Relaxed structures from a DFT study of the reaction As (adatom) + Ge (top layer) → As (top layer) + Ge (adatom) (incorporation of an adatom) on clean Ge(001)-2×1

They can include metastable forms and reference structures, such as a clean host or a free molecule. Learned potentials proposed many of the starting structures, and made any amorphous part.

A slab (AsGe112H32, net moment 1 μB), relaxed in r2SCAN+rVV10 with the first 64 atoms held:
145
Lattice="16.001 0 0 0 16.001 0 0 0 25" pbc="T T F"
H 2 0.829 6
H 6 0.829 6
H 10.001 0.829 6
H 14.001 0.829 6
H 2 3.171 6
H 6 3.171 6
H 10.001 3.171 6
H 14.001 3.171 6
H 2 4.829 6
H 6 4.829 6
H 10.001 4.829 6
H 14.001 4.829 6
H 2 7.171 6
H 6 7.171 6
H 10.001 7.171 6
H 14.001 7.171 6
H 2 8.83 6
H 6 8.83 6
H 10.001 8.83 6
H 14.001 8.83 6
H 2 11.172 6
H 6 11.172 6
H 10.001 11.172 6
H 14.001 11.172 6
H 2 12.83 6
H 6 12.83 6
H 10.001 12.83 6
H 14.001 12.83 6
H 2 15.172 6
H 6 15.172 6
H 10.001 15.172 6
H 14.001 15.172 6
Ge 2 2 7
Ge 6 2 7
Ge 10.001 2 7
Ge 14.001 2 7
Ge 2 6 7
Ge 6 6 7
Ge 10.001 6 7
Ge 14.001 6 7
Ge 2 10.001 7
Ge 6 10.001 7
Ge 10.001 10.001 7
Ge 14.001 10.001 7
Ge 2 14.001 7
Ge 6 14.001 7
Ge 10.001 14.001 7
Ge 14.001 14.001 7
Ge 0 2 8.414
Ge 4 2 8.414
Ge 8.001 2 8.414
Ge 12.001 2 8.414
Ge 0 6 8.414
Ge 4 6 8.414
Ge 8.001 6 8.414
Ge 12.001 6 8.414
Ge 0 10.001 8.414
Ge 4 10.001 8.414
Ge 8.001 10.001 8.414
Ge 12.001 10.001 8.414
Ge 0 14.001 8.414
Ge 4 14.001 8.414
Ge 8.001 14.001 8.414
Ge 12.001 14.001 8.414
Ge 4.064 0 9.824
Ge 4.023 4.002 9.83
Ge 7.95 4.004 9.833
Ge 12.016 4 9.825
Ge 15.938 4.002 9.829
Ge 0 7.994 9.813
Ge 4.058 7.999 9.819
Ge 7.968 7.995 9.812
Ge 12.049 8.003 9.814
Ge 4.021 11.999 9.827
Ge 7.935 12.005 9.82
Ge 12.012 12.003 9.819
Ge 15.954 12.008 9.81
Ge 7.996 15.999 9.834
Ge 12.052 15.998 9.835
Ge 15.978 15.999 9.836
Ge 2.032 0 11.145
Ge 1.972 3.999 11.144
Ge 2.033 8 11.149
Ge 10.01 7.989 11.122
Ge 1.973 12.002 11.144
Ge 9.968 12.027 11.138
Ge 9.987 4.001 11.163
Ge 10.032 15.984 11.182
Ge 6.032 -0.001 11.329
Ge 5.983 4.008 11.344
Ge 13.963 3.996 11.34
Ge 6.016 7.996 11.324
Ge 14.032 7.985 11.287
Ge 5.976 11.997 11.339
Ge 13.987 12.033 11.294
Ge 14.014 15.991 11.35
Ge 1.999 2 12.536
Ge 2.004 5.997 12.536
Ge 9.992 6.017 12.527
Ge 1.991 10.003 12.536
Ge 9.847 10.003 12.454
Ge 2.002 14 12.535
Ge 9.994 2.001 12.552
Ge 10.022 13.983 12.583
Ge 14.07 10.005 12.683
Ge 6.004 1.999 12.793
Ge 13.992 1.997 12.809
Ge 6.016 6.013 12.807
Ge 14.013 6.017 12.791
Ge 5.997 9.986 12.792
Ge 6.013 14.002 12.792
Ge 13.981 13.987 12.825
Ge 11.886 9.991 13.797
Ge 3.915 1.874 14.128
Ge 0.087 2.125 14.132
Ge 8.083 2.127 14.146
Ge 0.092 5.866 14.135
Ge 8.14 5.983 14.109
Ge 11.905 6.04 14.133
Ge 3.918 6.137 14.134
Ge 3.907 9.874 14.125
Ge 8.087 10.044 14.138
Ge 0.077 10.13 14.136
Ge 8.084 13.822 14.148
Ge 0.087 13.866 14.128
Ge 3.921 14.133 14.125
Ge 11.903 1.837 14.153
Ge 11.893 14.048 14.196
Ge 3.018 4.004 14.917
Ge 0.982 8 14.916
Ge 3.016 12.006 14.916
Ge 0.989 15.995 14.915
Ge 8.979 15.97 14.919
Ge 10.936 3.94 14.962
Ge 11.048 11.908 15.194
Ge 11.044 8.099 15.251
As 8.543 8.012 15.496
Ge 3.379 0.001 15.739
Ge 0.625 3.994 15.749
Ge 8.557 4.056 15.719
Ge 3.37 8.009 15.745
Ge 0.617 12.002 15.748
Ge 8.527 11.914 15.776
Ge 11.357 15.965 15.757
Ge 12.168 9.997 16.427

A slab (AsGe112H32, net moment 1 μB), relaxed in r2SCAN+rVV10 with the first 64 atoms held:
145
Lattice="16.001 0 0 0 16.001 0 0 0 25" pbc="T T F"
H 2 0.829 6
H 6 0.829 6
H 10.001 0.829 6
H 14.001 0.829 6
H 2 3.171 6
H 6 3.171 6
H 10.001 3.171 6
H 14.001 3.171 6
H 2 4.829 6
H 6 4.829 6
H 10.001 4.829 6
H 14.001 4.829 6
H 2 7.171 6
H 6 7.171 6
H 10.001 7.171 6
H 14.001 7.171 6
H 2 8.83 6
H 6 8.83 6
H 10.001 8.83 6
H 14.001 8.83 6
H 2 11.172 6
H 6 11.172 6
H 10.001 11.172 6
H 14.001 11.172 6
H 2 12.83 6
H 6 12.83 6
H 10.001 12.83 6
H 14.001 12.83 6
H 2 15.172 6
H 6 15.172 6
H 10.001 15.172 6
H 14.001 15.172 6
Ge 2 2 7
Ge 6 2 7
Ge 10.001 2 7
Ge 14.001 2 7
Ge 2 6 7
Ge 6 6 7
Ge 10.001 6 7
Ge 14.001 6 7
Ge 2 10.001 7
Ge 6 10.001 7
Ge 10.001 10.001 7
Ge 14.001 10.001 7
Ge 2 14.001 7
Ge 6 14.001 7
Ge 10.001 14.001 7
Ge 14.001 14.001 7
Ge 0 2 8.414
Ge 4 2 8.414
Ge 8.001 2 8.414
Ge 12.001 2 8.414
Ge 0 6 8.414
Ge 4 6 8.414
Ge 8.001 6 8.414
Ge 12.001 6 8.414
Ge 0 10.001 8.414
Ge 4 10.001 8.414
Ge 8.001 10.001 8.414
Ge 12.001 10.001 8.414
Ge 0 14.001 8.414
Ge 4 14.001 8.414
Ge 8.001 14.001 8.414
Ge 12.001 14.001 8.414
Ge 12.006 -0.001 9.832
Ge 4.061 4.001 9.824
Ge 7.986 4.003 9.825
Ge 12.057 4.001 9.829
Ge 15.976 4.004 9.836
Ge 4.013 8.001 9.821
Ge 7.938 7.996 9.815
Ge 12.019 8.001 9.815
Ge 15.955 7.993 9.811
Ge 0.001 12.007 9.815
Ge 4.068 12 9.824
Ge 7.973 12.008 9.818
Ge 12.047 12 9.817
Ge 4.026 15.999 9.831
Ge 7.955 15.996 9.839
Ge 15.936 15.999 9.829
Ge 1.971 0.002 11.142
Ge 2.029 4.002 11.146
Ge 1.972 8.001 11.146
Ge 9.975 7.994 11.128
Ge 2.038 12.005 11.147
Ge 10.015 12.037 11.135
Ge 10.026 4.001 11.154
Ge 9.982 15.985 11.188
Ge 13.961 0.001 11.337
Ge 6.03 3.996 11.331
Ge 5.971 8.008 11.319
Ge 13.988 7.973 11.297
Ge 6.025 12.008 11.341
Ge 14.033 12.021 11.29
Ge 5.985 15.986 11.345
Ge 14.012 4.004 11.353
Ge 1.999 2 12.533
Ge 9.997 2.008 12.546
Ge 2.001 6.002 12.537
Ge 10.042 6.011 12.523
Ge 1.992 10.002 12.534
Ge 9.846 10.015 12.451
Ge 2.008 14.007 12.538
Ge 9.967 13.985 12.591
Ge 14.072 10 12.689
Ge 6.003 1.997 12.796
Ge 13.989 1.996 12.811
Ge 5.983 6.012 12.773
Ge 13.985 6.014 12.823
Ge 5.998 9.991 12.791
Ge 6.046 13.996 12.827
Ge 14.008 13.988 12.794
Ge 11.883 9.977 13.797
Ge 0.086 1.865 14.131
Ge 8.086 1.866 14.144
Ge 3.912 2.122 14.126
Ge 11.894 2.124 14.146
Ge 3.912 5.872 14.139
Ge 0.087 6.129 14.133
Ge 8.107 6.112 14.056
Ge 0.08 9.87 14.139
Ge 3.908 10.127 14.124
Ge 8.087 10.082 14.135
Ge 3.931 13.864 14.124
Ge 0.093 14.131 14.13
Ge 11.873 5.898 14.166
Ge 8.124 13.933 14.197
Ge 11.932 13.91 14.178
Ge 0.988 3.996 14.915
Ge 9.005 3.997 14.949
Ge 3.009 8.002 14.923
Ge 0.988 12.001 14.916
Ge 3.02 15.989 14.915
Ge 10.934 0.007 14.956
Ge 11.108 8.052 15.201
Ge 10.972 11.86 15.234
As 8.603 8.054 15.506
Ge 3.378 3.992 15.742
Ge 3.379 11.998 15.74
Ge 8.564 15.939 15.707
Ge 0.627 15.999 15.747
Ge 11.385 4.004 15.766
Ge 0.611 7.997 15.752
Ge 8.453 11.96 15.767
Ge 12.152 9.978 16.433

A slab (AsGe112H32, net moment 1 μB), relaxed in r2SCAN+rVV10 with the first 64 atoms held:
145
Lattice="16.001 0 0 0 16.001 0 0 0 25" pbc="T T F"
H 2 0.829 6
H 6 0.829 6
H 10.001 0.829 6
H 14.001 0.829 6
H 2 3.171 6
H 6 3.171 6
H 10.001 3.171 6
H 14.001 3.171 6
H 2 4.829 6
H 6 4.829 6
H 10.001 4.829 6
H 14.001 4.829 6
H 2 7.171 6
H 6 7.171 6
H 10.001 7.171 6
H 14.001 7.171 6
H 2 8.83 6
H 6 8.83 6
H 10.001 8.83 6
H 14.001 8.83 6
H 2 11.172 6
H 6 11.172 6
H 10.001 11.172 6
H 14.001 11.172 6
H 2 12.83 6
H 6 12.83 6
H 10.001 12.83 6
H 14.001 12.83 6
H 2 15.172 6
H 6 15.172 6
H 10.001 15.172 6
H 14.001 15.172 6
Ge 2 2 7
Ge 6 2 7
Ge 10.001 2 7
Ge 14.001 2 7
Ge 2 6 7
Ge 6 6 7
Ge 10.001 6 7
Ge 14.001 6 7
Ge 2 10.001 7
Ge 6 10.001 7
Ge 10.001 10.001 7
Ge 14.001 10.001 7
Ge 2 14.001 7
Ge 6 14.001 7
Ge 10.001 14.001 7
Ge 14.001 14.001 7
Ge 0 2 8.414
Ge 4 2 8.414
Ge 8.001 2 8.414
Ge 12.001 2 8.414
Ge 0 6 8.414
Ge 4 6 8.414
Ge 8.001 6 8.414
Ge 12.001 6 8.414
Ge 0 10.001 8.414
Ge 4 10.001 8.414
Ge 8.001 10.001 8.414
Ge 12.001 10.001 8.414
Ge 0 14.001 8.414
Ge 4 14.001 8.414
Ge 8.001 14.001 8.414
Ge 12.001 14.001 8.414
Ge 4.025 0.001 9.831
Ge 7.955 0.005 9.839
Ge 12.006 0 9.832
Ge 15.936 0.002 9.829
Ge 0.001 3.994 9.815
Ge 4.068 4 9.825
Ge 7.973 3.994 9.818
Ge 12.047 4.001 9.817
Ge 4.013 8 9.821
Ge 7.938 8.005 9.816
Ge 12.019 8 9.814
Ge 15.955 8.008 9.811
Ge 4.06 12 9.824
Ge 7.987 11.999 9.826
Ge 12.056 11.999 9.829
Ge 15.976 11.998 9.836
Ge 1.971 -0.002 11.142
Ge 2.037 3.998 11.147
Ge 10.014 3.966 11.135
Ge 1.972 8.001 11.146
Ge 9.976 8.005 11.127
Ge 2.028 12.001 11.147
Ge 9.982 0.016 11.189
Ge 10.026 11.999 11.156
Ge 5.984 0.015 11.344
Ge 13.962 -0.001 11.337
Ge 6.025 3.993 11.342
Ge 14.032 3.98 11.289
Ge 5.971 7.992 11.319
Ge 13.988 8.029 11.296
Ge 6.03 12.005 11.331
Ge 14.011 11.997 11.353
Ge 2.007 1.996 12.535
Ge 1.991 6 12.536
Ge 9.85 5.986 12.453
Ge 1.999 10 12.535
Ge 10.043 9.987 12.522
Ge 1.998 14.001 12.536
Ge 9.997 13.992 12.55
Ge 9.968 2.017 12.589
Ge 14.071 6.001 12.686
Ge 6.045 2.004 12.827
Ge 14.008 2.013 12.795
Ge 5.997 6.01 12.792
Ge 5.982 9.989 12.775
Ge 13.983 9.987 12.825
Ge 6.002 14.004 12.794
Ge 13.988 14.005 12.809
Ge 11.885 6.031 13.8
Ge 0.093 1.867 14.129
Ge 3.928 2.137 14.123
Ge 3.908 5.875 14.125
Ge 8.088 5.923 14.134
Ge 0.078 6.127 14.138
Ge 0.087 9.869 14.133
Ge 8.108 9.889 14.053
Ge 3.909 10.13 14.138
Ge 3.912 13.88 14.128
Ge 11.896 13.879 14.15
Ge 0.084 14.132 14.132
Ge 8.082 14.133 14.145
Ge 8.123 2.066 14.194
Ge 11.931 2.094 14.179
Ge 11.871 10.1 14.169
Ge 3.02 0.013 14.916
Ge 0.986 3.996 14.916
Ge 3.005 7.999 14.922
Ge 0.986 12.002 14.917
Ge 9.004 12.003 14.948
Ge 10.934 15.995 14.956
Ge 10.973 4.146 15.234
Ge 11.111 7.949 15.215
As 8.605 7.949 15.505
Ge 0.627 -0.001 15.747
Ge 8.562 0.061 15.705
Ge 3.376 4.004 15.739
Ge 3.377 12.009 15.743
Ge 8.461 4.041 15.76
Ge 0.606 8.001 15.751
Ge 11.385 11.997 15.766
Ge 12.165 6.022 16.435

A slab (AsGe112H32, net moment 1 μB), relaxed in r2SCAN+rVV10 with the first 64 atoms held:
145
Lattice="16.001 0 0 0 16.001 0 0 0 25" pbc="T T F"
H 2 0.829 6
H 6 0.829 6
H 10.001 0.829 6
H 14.001 0.829 6
H 2 3.171 6
H 6 3.171 6
H 10.001 3.171 6
H 14.001 3.171 6
H 2 4.829 6
H 6 4.829 6
H 10.001 4.829 6
H 14.001 4.829 6
H 2 7.171 6
H 6 7.171 6
H 10.001 7.171 6
H 14.001 7.171 6
H 2 8.83 6
H 6 8.83 6
H 10.001 8.83 6
H 14.001 8.83 6
H 2 11.172 6
H 6 11.172 6
H 10.001 11.172 6
H 14.001 11.172 6
H 2 12.83 6
H 6 12.83 6
H 10.001 12.83 6
H 14.001 12.83 6
H 2 15.172 6
H 6 15.172 6
H 10.001 15.172 6
H 14.001 15.172 6
Ge 2 2 7
Ge 6 2 7
Ge 10.001 2 7
Ge 14.001 2 7
Ge 2 6 7
Ge 6 6 7
Ge 10.001 6 7
Ge 14.001 6 7
Ge 2 10.001 7
Ge 6 10.001 7
Ge 10.001 10.001 7
Ge 14.001 10.001 7
Ge 2 14.001 7
Ge 6 14.001 7
Ge 10.001 14.001 7
Ge 14.001 14.001 7
Ge 0 2 8.414
Ge 4 2 8.414
Ge 8.001 2 8.414
Ge 12.001 2 8.414
Ge 0 6 8.414
Ge 4 6 8.414
Ge 8.001 6 8.414
Ge 12.001 6 8.414
Ge 0 10.001 8.414
Ge 4 10.001 8.414
Ge 8.001 10.001 8.414
Ge 12.001 10.001 8.414
Ge 0 14.001 8.414
Ge 4 14.001 8.414
Ge 8.001 14.001 8.414
Ge 12.001 14.001 8.414
Ge 15.988 -0.001 9.817
Ge 4.001 4.012 9.813
Ge 7.952 4.002 9.822
Ge 12.028 4.005 9.815
Ge 15.941 4.003 9.821
Ge 4.058 7.998 9.821
Ge 7.988 7.997 9.834
Ge 12.052 7.994 9.832
Ge 15.986 8 9.823
Ge 4.03 12.003 9.841
Ge 7.955 12.003 9.837
Ge 12.007 12.006 9.838
Ge 15.939 11.999 9.826
Ge 4.041 15.993 9.804
Ge 7.983 15.998 9.818
Ge 12.062 15.996 9.823
Ge 2.026 0 11.141
Ge 1.967 4.002 11.148
Ge 9.993 4.005 11.138
Ge 2.029 8.003 11.144
Ge 1.972 12 11.146
Ge 10.026 15.965 11.142
Ge 10.025 7.972 11.178
Ge 9.972 12.011 11.19
Ge 5.963 4.041 11.291
Ge 13.977 4.008 11.324
Ge 6.019 7.998 11.327
Ge 14.028 7.997 11.325
Ge 13.969 11.997 11.335
Ge 6.001 15.985 11.282
Ge 14.038 15.999 11.316
Ge 6.001 12.012 11.36
Ge 2.018 1.998 12.532
Ge 10.097 1.985 12.474
Ge 1.991 6.004 12.535
Ge 1.995 10.001 12.538
Ge 1.998 14.004 12.531
Ge 9.969 5.957 12.58
Ge 10.006 9.994 12.55
Ge 9.976 14.005 12.606
Ge 5.938 2.013 12.66
Ge 14.028 2.001 12.765
Ge 5.991 6.009 12.811
Ge 13.987 6.005 12.795
Ge 5.986 9.989 12.799
Ge 13.987 9.987 12.792
Ge 6.003 14.035 12.818
Ge 14.004 14.006 12.783
Ge 8.074 2.062 13.832
Ge 11.953 1.831 14.105
Ge 3.94 1.879 14.122
Ge 0.101 2.124 14.115
Ge 0.078 5.868 14.13
Ge 3.902 6.143 14.133
Ge 11.902 9.801 14.144
Ge 3.903 9.87 14.138
Ge 8.102 9.882 14.088
Ge 0.076 10.124 14.125
Ge 0.087 13.875 14.124
Ge 3.905 14.145 14.13
Ge 11.936 14.199 14.138
Ge 8.089 6.031 14.155
Ge 11.897 6.172 14.152
Ge 8.076 14.158 14.206
Ge 11.173 12.005 14.848
Ge 0.996 0 14.915
Ge 3.026 4.003 14.907
Ge 11.118 3.989 14.858
Ge 0.975 7.998 14.92
Ge 3.012 12.009 14.911
Ge 8.745 11.994 15.232
Ge 8.921 0.196 15.431
Ge 8.693 3.941 15.447
As 8.574 7.985 15.583
Ge 3.397 0.017 15.746
Ge 0.632 3.99 15.735
Ge 0.62 12 15.733
Ge 11.459 0.045 15.791
Ge 3.365 8.004 15.756
Ge 11.194 7.991 15.787
Ge 7.359 1.929 16.311

A slab (AsGe112H32, net moment 1 μB), relaxed in r2SCAN+rVV10 with the first 64 atoms held:
145
Lattice="16.001 0 0 0 16.001 0 0 0 25" pbc="T T F"
H 2 0.829 6
H 6 0.829 6
H 10.001 0.829 6
H 14.001 0.829 6
H 2 3.171 6
H 6 3.171 6
H 10.001 3.171 6
H 14.001 3.171 6
H 2 4.829 6
H 6 4.829 6
H 10.001 4.829 6
H 14.001 4.829 6
H 2 7.171 6
H 6 7.171 6
H 10.001 7.171 6
H 14.001 7.171 6
H 2 8.83 6
H 6 8.83 6
H 10.001 8.83 6
H 14.001 8.83 6
H 2 11.172 6
H 6 11.172 6
H 10.001 11.172 6
H 14.001 11.172 6
H 2 12.83 6
H 6 12.83 6
H 10.001 12.83 6
H 14.001 12.83 6
H 2 15.172 6
H 6 15.172 6
H 10.001 15.172 6
H 14.001 15.172 6
Ge 2 2 7
Ge 6 2 7
Ge 10.001 2 7
Ge 14.001 2 7
Ge 2 6 7
Ge 6 6 7
Ge 10.001 6 7
Ge 14.001 6 7
Ge 2 10.001 7
Ge 6 10.001 7
Ge 10.001 10.001 7
Ge 14.001 10.001 7
Ge 2 14.001 7
Ge 6 14.001 7
Ge 10.001 14.001 7
Ge 14.001 14.001 7
Ge 0 2 8.414
Ge 4 2 8.414
Ge 8.001 2 8.414
Ge 12.001 2 8.414
Ge 0 6 8.414
Ge 4 6 8.414
Ge 8.001 6 8.414
Ge 12.001 6 8.414
Ge 0 10.001 8.414
Ge 4 10.001 8.414
Ge 8.001 10.001 8.414
Ge 12.001 10.001 8.414
Ge 0 14.001 8.414
Ge 4 14.001 8.414
Ge 8.001 14.001 8.414
Ge 12.001 14.001 8.414
Ge 4.045 0 9.831
Ge 12.061 0.001 9.821
Ge 15.997 0 9.835
Ge 4.019 4.007 9.836
Ge 7.943 4 9.833
Ge 12.015 3.996 9.826
Ge 15.946 4.007 9.838
Ge 4.05 7.998 9.813
Ge 8.008 7.995 9.811
Ge 12.065 8.002 9.816
Ge 15.978 7.993 9.817
Ge 4.014 11.999 9.825
Ge 7.959 12.008 9.811
Ge 12.019 12.004 9.817
Ge 15.934 12.003 9.823
Ge 7.968 15.996 9.832
Ge 10.022 0.014 11.135
Ge 2.017 8.006 11.137
Ge 10.043 7.992 11.148
Ge 1.964 12.045 11.144
Ge 9.982 11.993 11.143
Ge 1.979 4.02 11.175
Ge 9.976 4.007 11.155
Ge 2.032 15.987 11.187
Ge 14.03 0.007 11.324
Ge 5.975 4.003 11.35
Ge 13.968 4 11.335
Ge 6.037 7.953 11.27
Ge 14.026 7.988 11.318
Ge 5.999 12.017 11.298
Ge 13.961 12.005 11.327
Ge 6.002 15.988 11.345
Ge 10.006 1.995 12.544
Ge 9.991 6.004 12.533
Ge 1.898 10.021 12.482
Ge 10.003 10.011 12.544
Ge 10.018 14.001 12.509
Ge 1.997 2.013 12.553
Ge 2.033 6.044 12.577
Ge 2.032 13.992 12.6
Ge 6.043 9.967 12.656
Ge 5.993 1.993 12.801
Ge 14 2 12.798
Ge 6.052 6.012 12.816
Ge 13.967 5.999 12.797
Ge 13.966 9.987 12.766
Ge 5.92 13.979 12.818
Ge 14.018 14.014 12.782
Ge 3.918 9.946 13.844
Ge 3.912 1.834 14.149
Ge 11.914 1.874 14.145
Ge 0.086 2.12 14.142
Ge 8.078 2.171 14.136
Ge 0.071 5.861 14.128
Ge 8.157 5.985 14.124
Ge 11.876 6.148 14.142
Ge 8.077 9.845 14.059
Ge 11.906 9.776 14.141
Ge 0.032 10.184 14.111
Ge 0.081 13.856 14.142
Ge 8.056 13.968 14.059
Ge 11.925 14.161 14.107
Ge 3.97 6.095 14.176
Ge 3.866 13.977 14.245
Ge 11.16 11.968 14.842
Ge 9.005 0.055 14.937
Ge 10.985 4.008 14.889
Ge 0.85 8.033 14.899
Ge 0.987 15.983 14.916
Ge 3.015 3.964 14.964
Ge 8.725 11.923 15.253
Ge 3.087 11.864 15.385
As 8.554 7.966 15.543
Ge 3.278 8.117 15.501
Ge 0.611 3.998 15.749
Ge 8.614 4.065 15.715
Ge 11.178 7.973 15.777
Ge 0.551 11.984 15.776
Ge 3.359 15.959 15.754
Ge 11.398 15.998 15.758
Ge 4.638 10.15 16.305

A slab (AsGe112H32, net moment 1 μB), relaxed in r2SCAN+rVV10 with the first 64 atoms held:
145
Lattice="16.001 0 0 0 16.001 0 0 0 25" pbc="T T F"
H 2 0.829 6
H 6 0.829 6
H 10.001 0.829 6
H 14.001 0.829 6
H 2 3.171 6
H 6 3.171 6
H 10.001 3.171 6
H 14.001 3.171 6
H 2 4.829 6
H 6 4.829 6
H 10.001 4.829 6
H 14.001 4.829 6
H 2 7.171 6
H 6 7.171 6
H 10.001 7.171 6
H 14.001 7.171 6
H 2 8.83 6
H 6 8.83 6
H 10.001 8.83 6
H 14.001 8.83 6
H 2 11.172 6
H 6 11.172 6
H 10.001 11.172 6
H 14.001 11.172 6
H 2 12.83 6
H 6 12.83 6
H 10.001 12.83 6
H 14.001 12.83 6
H 2 15.172 6
H 6 15.172 6
H 10.001 15.172 6
H 14.001 15.172 6
Ge 2 2 7
Ge 6 2 7
Ge 10.001 2 7
Ge 14.001 2 7
Ge 2 6 7
Ge 6 6 7
Ge 10.001 6 7
Ge 14.001 6 7
Ge 2 10.001 7
Ge 6 10.001 7
Ge 10.001 10.001 7
Ge 14.001 10.001 7
Ge 2 14.001 7
Ge 6 14.001 7
Ge 10.001 14.001 7
Ge 14.001 14.001 7
Ge 0 2 8.414
Ge 4 2 8.414
Ge 8.001 2 8.414
Ge 12.001 2 8.414
Ge 0 6 8.414
Ge 4 6 8.414
Ge 8.001 6 8.414
Ge 12.001 6 8.414
Ge 0 10.001 8.414
Ge 4 10.001 8.414
Ge 8.001 10.001 8.414
Ge 12.001 10.001 8.414
Ge 0 14.001 8.414
Ge 4 14.001 8.414
Ge 8.001 14.001 8.414
Ge 12.001 14.001 8.414
Ge 4.051 0.005 9.812
Ge 7.985 0.001 9.824
Ge 15.989 0.005 9.816
Ge 4.019 4.003 9.832
Ge 7.946 4 9.835
Ge 12.009 3.996 9.833
Ge 15.933 4 9.826
Ge 4.059 8 9.82
Ge 7.983 8.003 9.826
Ge 12.061 8.005 9.824
Ge 15.987 8 9.826
Ge 4.013 11.996 9.823
Ge 7.948 11.997 9.824
Ge 12.025 12.001 9.818
Ge 15.94 11.998 9.822
Ge 12.056 15.999 9.826
Ge 2.027 0.004 11.142
Ge 1.966 4.005 11.144
Ge 2.032 7.999 11.146
Ge 10.028 7.989 11.145
Ge 1.969 11.998 11.145
Ge 9.987 11.983 11.138
Ge 10.023 0.003 11.157
Ge 9.973 4.005 11.172
Ge 6.015 0.026 11.305
Ge 14.034 0.019 11.313
Ge 5.98 4.02 11.344
Ge 13.964 4.006 11.337
Ge 6.021 7.99 11.325
Ge 14.028 7.994 11.327
Ge 5.977 11.986 11.319
Ge 13.975 11.993 11.329
Ge 1.997 2.003 12.532
Ge 1.996 6.001 12.54
Ge 9.986 6.012 12.548
Ge 1.999 10 12.538
Ge 10.036 10.01 12.537
Ge 1.995 14.003 12.525
Ge 10.02 13.975 12.51
Ge 10.012 1.985 12.57
Ge 5.942 14.014 12.724
Ge 14.029 14.02 12.748
Ge 5.992 2.011 12.791
Ge 13.995 2.003 12.798
Ge 6.026 6.016 12.823
Ge 13.973 6.004 12.801
Ge 5.997 9.988 12.791
Ge 13.984 9.987 12.793
Ge 8.029 13.959 14.015
Ge 11.934 14.085 14.047
Ge 3.907 1.879 14.127
Ge 0.084 2.134 14.127
Ge 8.071 2.175 14.145
Ge 0.071 5.872 14.125
Ge 8.142 6.008 14.134
Ge 3.917 6.138 14.131
Ge 11.883 6.16 14.144
Ge 11.887 9.782 14.129
Ge 3.915 9.861 14.138
Ge 8.138 9.862 14.062
Ge 0.076 10.123 14.123
Ge 0.086 13.876 14.119
Ge 3.901 14.135 14.122
Ge 11.921 1.884 14.179
Ge 0.985 0.004 14.91
Ge 8.978 0.035 14.901
Ge 3.01 4.012 14.915
Ge 10.988 4.023 14.9
Ge 0.977 7.996 14.918
Ge 3.014 11.996 14.906
Ge 11.492 11.969 15.191
Ge 8.586 11.968 15.348
As 8.591 7.984 15.56
Ge 3.378 0.005 15.74
Ge 0.618 4.004 15.74
Ge 8.614 4.078 15.709
Ge 0.618 12 15.73
Ge 11.358 15.909 15.695
Ge 3.368 7.996 15.753
Ge 11.217 7.984 15.783
Ge 10.146 13.025 16.887
